Relaxed surfaces of YBi2Sc2Te (P63/mmc)

Miller indices refer to the conventional cell with roughly a = 4.3 Å, c = 21.1 Å. A slab's termination, or an adsorbate's site, needn't be the most stable one. Unless it was free, the lattice is the bulk crystal's, which may come from another functional.

A (10-10) slab (12 Bi, 12 Sc, 6 Te and 6 Y atoms), relaxed in r2SCAN:
36
Lattice="4.3031 0 0 0 21.073 0 0 0 30.2065" pbc="T T F"
Te 0 15.805 7.949
Sc 2.152 14.149 9.253
Sc 2.152 17.461 9.253
Bi 0 12.299 10.014
Bi 0 19.31 10.014
Y 2.152 10.563 11.456
Y 2.152 21.046 11.456
Te 2.152 15.805 11.611
Bi 0 2.011 12.438
Bi 0 8.525 12.438
Sc 0 14.005 12.667
Sc 0 17.604 12.667
Sc 2.152 3.363 13.925
Sc 2.152 7.174 13.925
Bi 2.152 12.386 13.86
Bi 2.152 19.223 13.86
Te 0 5.268 15.008
Y 0 0 15.103
Y 0 10.537 15.103
Te 0 15.805 15.199
Bi 2.152 1.85 16.347
Bi 2.152 8.687 16.347
Sc 2.152 13.899 16.281
Sc 2.152 17.71 16.281
Sc 0 3.469 17.54
Sc 0 7.068 17.54
Bi 0 12.548 17.768
Bi 0 19.062 17.768
Te 2.152 5.268 18.595
Y 2.152 0.027 18.751
Y 2.152 10.51 18.751
Bi 0 1.763 20.193
Bi 0 8.774 20.193
Sc 2.152 3.612 20.954
Sc 2.152 6.924 20.954
Te 0 5.268 22.258

A (10-11) slab (12 Bi, 12 Sc, 6 Te and 6 Y atoms), relaxed in r2SCAN with the first 21 atoms held:
36
Lattice="4.3031 0 0 2.1516 21.4 0 0 0 30.2832" pbc="T T F"
Bi 2.152 0.355 12.261
Y 4.303 9.078 12.542
Bi 2.152 17.8 12.823
Bi 2.152 6.992 13.434
Te 4.303 14.265 13.459
Sc 4.303 1.721 13.764
Sc 4.303 5.194 14.378
Sc 2.152 12.312 14.375
Y 4.303 19.453 14.376
Sc 2.152 15.786 14.989
Te 2.152 3.241 15.294
Bi 4.303 10.514 15.319
Bi 2.152 21.106 15.93
Y 2.152 8.429 16.211
Bi 4.303 17.151 16.492
Bi 4.303 6.343 17.104
Te 2.152 13.616 17.129
Sc 2.152 1.072 17.433
Sc 2.152 4.545 18.047
Sc 4.303 11.663 18.045
Y 2.152 18.804 18.046
Sc 2.152 17.159 8.567
Bi 4.303 18.929 8.854
Te 2.152 14.696 9.849
Y 2.152 20.069 10.844
Sc 4.303 12.911 10.984
Sc 4.303 16.477 11.189
Bi 2.152 11.003 11.428
Te 4.303 2.618 18.813
Bi 2.152 9.956 19.187
Bi 4.303 20.286 19.747
Y 4.303 7.753 19.785
Sc 4.303 0.575 20.84
Bi 2.152 5.806 20.947
Sc 4.303 3.854 21.405
Te 2.152 1.986 22.398

A (10-12) slab (12 Bi, 12 Sc, 6 Te and 6 Y atoms), relaxed in r2SCAN with the first 18 atoms held:
36
Lattice="4.3031 0 0 0 22.3523 0 0 0 29.3484" pbc="T T F"
Sc 0 3.316 12.334
Te 2.152 1.239 12.918
Te 0 12.415 12.918
Bi 2.152 16.006 12.87
Bi 0 20 12.965
Sc 2.152 10.338 13.501
Bi 0 8.41 14.136
Y 2.152 6.206 14.674
Sc 2.152 13.663 14.677
Y 0 17.382 14.674
Sc 2.152 21.1 14.672
Bi 0 4.002 15.212
Sc 2.152 2.073 15.848
Te 2.152 11.172 16.431
Bi 0 14.764 16.383
Te 0 22.349 16.431
Bi 2.152 18.757 16.478
Sc 0 9.096 17.014
Sc 2.152 16.041 8.615
Bi 0 17.749 9.164
Te 2.152 13.391 9.441
Sc 0 11.433 10.272
Bi 2.152 9.481 10.428
Sc 0 14.927 11.074
Y 0 7.389 11.282
Y 2.152 18.58 11.311
Bi 2.152 5.157 11.481
Bi 2.152 7.255 17.868
Y 2.152 16.183 18.037
Y 0 5.023 18.067
Sc 0 19.836 18.274
Bi 2.152 2.93 18.921
Sc 0 0.979 19.077
Te 2.152 21.372 19.907
Bi 0 17.014 20.185
Sc 2.152 18.722 20.734

A (20-21) slab (24 Bi, 24 Sc, 12 Te and 12 Y atoms), relaxed in r2SCAN with the first 45 atoms held:
72
Lattice="4.3031 0 0 2.1516 42.3105 0 0 0 31.0766" pbc="T T F"
Bi 4.303 8.167 11.968
Bi 4.303 39.872 12.278
Sc 4.303 13.549 12.444
Sc 2.152 2.944 12.754
Sc 4.303 17.062 12.755
Y 2.152 31.158 12.754
Sc 2.152 6.457 13.064
Bi 4.303 22.444 13.231
Te 2.152 36.406 13.218
Bi 2.152 11.839 13.54
Y 2.152 41.654 13.682
Bi 4.303 29.158 13.824
Te 4.303 4.591 14.146
Bi 2.152 18.553 14.134
Sc 4.303 34.54 14.3
Y 4.303 9.839 14.61
Sc 2.152 23.935 14.61
Sc 4.303 38.054 14.611
Sc 2.152 27.449 14.92
Bi 2.152 1.125 15.087
Te 4.303 15.087 15.074
Bi 2.152 32.831 15.396
Y 4.303 20.335 15.538
Bi 2.152 7.839 15.68
Te 4.303 25.582 16.002
Bi 2.152 39.544 15.99
Sc 2.152 13.221 16.156
Sc 4.303 2.616 16.466
Sc 2.152 16.734 16.467
Y 4.303 30.83 16.466
Sc 4.303 6.129 16.776
Bi 2.152 22.116 16.943
Te 4.303 36.078 16.93
Bi 4.303 11.511 17.252
Y 4.303 41.326 17.394
Bi 2.152 28.83 17.537
Bi 4.303 18.225 17.846
Te 2.152 4.263 17.858
Sc 2.152 34.212 18.012
Y 2.152 9.511 18.322
Sc 4.303 23.607 18.322
Sc 2.152 37.725 18.323
Sc 4.303 27.12 18.632
Bi 4.303 0.797 18.799
Bi 4.303 32.502 19.108
Te 4.303 15.723 7.885
Sc 2.152 13.952 9.034
Sc 2.152 17.264 9.328
Te 4.303 36.709 9.588
Bi 4.303 12.045 9.659
Y 4.303 41.987 10.192
Bi 4.303 19.033 10.277
Sc 2.152 34.935 10.792
Sc 2.152 38.31 10.897
Y 2.152 10.223 10.999
Bi 4.303 1.605 11.154
Te 2.152 15.401 11.515
Bi 4.303 33.038 11.476
Y 2.152 20.591 11.916
Y 2.152 20.078 19.161
Bi 4.303 7.648 19.603
Te 2.152 25.268 19.561
Bi 4.303 39.162 19.726
Sc 2.152 2.389 19.987
Y 2.152 30.445 20.08
Sc 2.152 5.75 20.283
Bi 4.303 21.638 20.798
Te 4.303 3.958 21.415
Bi 4.303 28.626 21.416
Sc 2.152 23.405 21.749
Sc 2.152 26.72 22.042
Te 4.303 24.948 23.189
